Relaxed surfaces of CaIr2Si2 (I4/mmm)

Miller indices refer to the conventional cell with roughly a = 4.1 Å, c = 10.1 Å. A slab's termination, or an adsorbate's site, needn't be the most stable one. Unless it was free, the lattice is the bulk crystal's, which may come from another functional.

A (001) slab (4 Ca, 8 Ir and 8 Si atoms), relaxed in RPBE:
20
Lattice="5.8447 0 0 0 5.8447 0 0 0 25.1259" pbc="T T F"
Ca 0 0 7.756
Si 2.922 0 8.808
Si 0 2.922 8.808
Ir 1.471 1.471 10.067
Ir 4.373 1.471 10.067
Ir 1.471 4.373 10.067
Ir 4.373 4.373 10.067
Si 0 0 11.275
Si 2.922 2.922 11.317
Ca 2.922 0 12.563
Ca 0 2.922 12.563
Si 0 0 13.809
Si 2.922 2.922 13.851
Ir 1.451 1.451 15.059
Ir 4.394 1.451 15.059
Ir 1.451 4.394 15.059
Ir 4.394 4.394 15.059
Si 2.922 0 16.318
Si 0 2.922 16.318
Ca 2.922 2.922 17.37

A (001) slab with CO added as an adsorbate (1 C, 4 Ca, 8 Ir, 1 O and 8 Si atoms), relaxed in RPBE with the first 13 atoms held:
22
Lattice="5.8447 0 0 0 5.8447 0 0 0 25.1259" pbc="T T F"
Ca 0 0 6.506
Si 2.922 0 7.558
Si 0 2.922 7.558
Ir 1.471 1.471 8.817
Ir 4.373 1.471 8.817
Ir 1.471 4.373 8.817
Ir 4.373 4.373 8.817
Si 0 0 10.025
Si 2.922 2.922 10.067
Ca 2.922 0 11.313
Ca 0 2.922 11.313
Si 0 0 12.559
Si 2.922 2.922 12.601
Ir 4.38 1.45 13.809
Ir 1.46 1.452 13.813
Ir 1.46 4.392 13.813
Ir 4.38 4.395 13.809
Si 5.836 2.922 14.994
Si 2.924 0 15.063
Ca 2.996 2.922 16.406
C 5.617 2.922 17.085
O 0.783 2.922 17.773

A (001) slab with CO added as an adsorbate (1 C, 4 Ca, 8 Ir, 1 O and 8 Si atoms), relaxed in RPBE with the first 13 atoms held:
22
Lattice="5.8447 0 0 0 5.8447 0 0 0 25.1259" pbc="T T F"
Ca 0 0 6.506
Si 2.922 0 7.558
Si 0 2.922 7.558
Ir 1.471 1.471 8.817
Ir 4.373 1.471 8.817
Ir 1.471 4.373 8.817
Ir 4.373 4.373 8.817
Si 0 0 10.025
Si 2.922 2.922 10.067
Ca 2.922 0 11.313
Ca 0 2.922 11.313
Si 0 0 12.559
Si 2.922 2.922 12.601
Ir 1.457 1.452 13.811
Ir 4.393 1.451 13.813
Ir 1.453 4.392 13.799
Ir 4.393 4.388 13.811
Si 0.009 2.924 15.05
Si 2.92 5.836 15.052
Ca 2.901 2.949 16.21
C 1.433 4.48 17.64
O 0.735 5.189 18.231
